Relaxed surfaces of Pb2O3 (P21/c)

Miller indices refer to the conventional cell with roughly a = 7.6 Å, b = 5.7 Å, c = 7.9 Å, beta = 112.9°. A slab's termination, or an adsorbate's site, needn't be the most stable one. Unless it was free, the lattice is the bulk crystal's, which may come from another functional.

A (100) slab with H added as an adsorbate (1 H, 24 O and 16 Pb atoms), relaxed in r2SCAN+rVV10 with the first 26 atoms held:
41
Lattice="5.6471 0 0 0 7.8176 0 0 0 26.7745" pbc="T T F"
Pb 1.335 1.977 6.111
Pb 1.489 5.886 6.111
O 3.335 1.109 6.2
O 5.136 5.018 6.2
O 2.233 3.816 7.304
O 0.591 7.725 7.304
Pb 4.222 0.62 7.954
Pb 4.249 4.529 7.954
O 5.384 2.579 8.12
O 3.087 6.487 8.12
O 2.449 1.341 9.201
O 0.375 5.25 9.201
Pb 1.438 3.32 9.329
Pb 1.385 7.229 9.329
O 5.062 0.16 9.908
O 3.409 4.068 9.908
Pb 4.171 2.234 11.326
O 0.702 2.921 11.264
Pb 4.3 6.143 11.326
O 2.122 6.83 11.264
Pb 1.476 0.729 12.949
Pb 1.347 4.638 12.949
O 4.946 0.042 13.01
O 3.525 3.951 13.01
O 0.585 2.803 14.367
O 2.238 6.712 14.367
Pb 4.299 3.561 14.96
Pb 4.189 7.487 14.987
O 5.269 5.564 15.13
O 3.24 1.64 15.205
O 0.272 0.356 16.214
O 2.573 4.288 16.332
Pb 1.408 6.165 16.304
Pb 1.455 2.335 16.369
O 5.171 3.279 16.986
O 3.325 6.933 17.075
H 2.346 0.529 18.072
Pb 4.111 4.836 18.227
O 0.371 6.11 18.172
Pb 5.207 0.39 18.404
O 1.791 1.277 18.379

A (100) slab (24 O and 16 Pb atoms), relaxed in r2SCAN+rVV10 with the first 26 atoms held:
40
Lattice="5.6471 0 0 0 7.8176 0 0 0 26.7745" pbc="T T F"
Pb 1.335 1.977 6.111
Pb 1.489 5.886 6.111
O 3.335 1.109 6.2
O 5.136 5.018 6.2
O 2.233 3.816 7.304
O 0.591 7.725 7.304
Pb 4.222 0.62 7.954
Pb 4.249 4.529 7.954
O 5.384 2.579 8.12
O 3.087 6.487 8.12
O 2.449 1.341 9.201
O 0.375 5.25 9.201
Pb 1.438 3.32 9.329
Pb 1.385 7.229 9.329
O 5.062 0.16 9.908
O 3.409 4.068 9.908
Pb 4.171 2.234 11.326
O 0.702 2.921 11.264
Pb 4.3 6.143 11.326
O 2.122 6.83 11.264
Pb 1.476 0.729 12.949
Pb 1.347 4.638 12.949
O 4.946 0.042 13.01
O 3.525 3.951 13.01
O 0.585 2.803 14.367
O 2.238 6.712 14.367
Pb 4.278 3.584 14.951
O 5.313 5.568 15.024
Pb 4.185 7.485 14.975
O 3.19 1.657 15.117
O 0.245 0.364 16.144
O 2.509 4.258 16.222
Pb 1.428 2.351 16.322
Pb 1.412 6.195 16.29
O 5.118 3.333 16.911
O 3.395 6.811 16.942
O 0.426 6.139 18.135
O 1.623 1.595 18.2
Pb 4.135 4.916 18.181
Pb 5.323 0.526 18.405

A (100) slab (24 O and 16 Pb atoms), relaxed in HSE06+D4 with the first 26 atoms held:
40
Lattice="5.6471 0 0 0 7.8176 0 0 0 26.7745" pbc="T T F"
Pb 1.335 1.977 6.111
Pb 1.489 5.886 6.111
O 3.335 1.109 6.2
O 5.136 5.018 6.2
O 2.233 3.816 7.304
O 0.591 7.725 7.304
Pb 4.222 0.62 7.954
Pb 4.249 4.529 7.954
O 5.384 2.579 8.12
O 3.087 6.487 8.12
O 2.449 1.341 9.201
O 0.375 5.25 9.201
Pb 1.438 3.32 9.329
Pb 1.385 7.229 9.329
O 5.062 0.16 9.908
O 3.409 4.068 9.908
Pb 4.171 2.234 11.326
O 0.702 2.921 11.264
Pb 4.3 6.143 11.326
O 2.122 6.83 11.264
Pb 1.476 0.729 12.949
Pb 1.347 4.638 12.949
O 4.946 0.042 13.01
O 3.525 3.951 13.01
O 0.585 2.803 14.367
O 2.238 6.712 14.367
Pb 4.256 3.558 14.932
Pb 4.215 7.467 14.932
O 3.223 1.628 15.079
O 5.247 5.537 15.079
O 0.299 0.37 16.083
O 2.524 4.278 16.083
Pb 1.414 2.339 16.274
Pb 1.41 6.248 16.274
O 5.07 3.087 16.934
O 3.401 6.996 16.934
O 2.263 1.884 18.045
O 0.56 5.793 18.045
Pb 4.206 0.971 18.182
Pb 4.265 4.879 18.182

A (100) slab with H added as an adsorbate (1 H, 24 O and 16 Pb atoms, net moment 1 μB), relaxed in HSE06+D4 with the first 26 atoms held:
41
Lattice="5.6471 0 0 0 7.8176 0 0 0 26.7745" pbc="T T F"
Pb 1.335 1.977 6.111
Pb 1.489 5.886 6.111
O 3.335 1.109 6.2
O 5.136 5.018 6.2
O 2.233 3.816 7.304
O 0.591 7.725 7.304
Pb 4.222 0.62 7.954
Pb 4.249 4.529 7.954
O 5.384 2.579 8.12
O 3.087 6.487 8.12
O 2.449 1.341 9.201
O 0.375 5.25 9.201
Pb 1.438 3.32 9.329
Pb 1.385 7.229 9.329
O 5.062 0.16 9.908
O 3.409 4.068 9.908
Pb 4.171 2.234 11.326
O 0.702 2.921 11.264
Pb 4.3 6.143 11.326
O 2.122 6.83 11.264
Pb 1.476 0.729 12.949
Pb 1.347 4.638 12.949
O 4.946 0.042 13.01
O 3.525 3.951 13.01
O 0.585 2.803 14.367
O 2.238 6.712 14.367
Pb 4.31 3.546 14.924
Pb 4.177 7.484 14.964
O 3.268 1.634 15.083
O 5.26 5.567 15.068
O 0.232 0.293 16.184
O 2.586 4.33 16.225
Pb 1.392 6.155 16.243
Pb 1.468 2.327 16.364
O 5.097 3.288 16.924
O 3.291 6.945 16.986
H 2.334 0.462 18.092
Pb 4.072 4.819 18.136
O 0.365 6.048 18.077
Pb 5.223 0.326 18.372
O 1.753 1.171 18.425
